Relaxed crystal structures

HfAl3 (I4/mmm), relaxed in r2SCAN:
{"group": "I4/mmm", "cell": {"a": 3.921, "c": 8.858}, "sites": [["Hf", "2a", 0, 0, 0], ["Al", "2b", 0, 0, 0.5], ["Al", "4d", 0, 0.5, 0.25]]}

MgAl3 (I4/mmm), relaxed in r2SCAN:
{"group": "I4/mmm", "cell": {"a": 4.095, "c": 8.27}, "sites": [["Mg", "2a", 0, 0, 0], ["Al", "2b", 0, 0, 0.5], ["Al", "4d", 0, 0.5, 0.25]]}
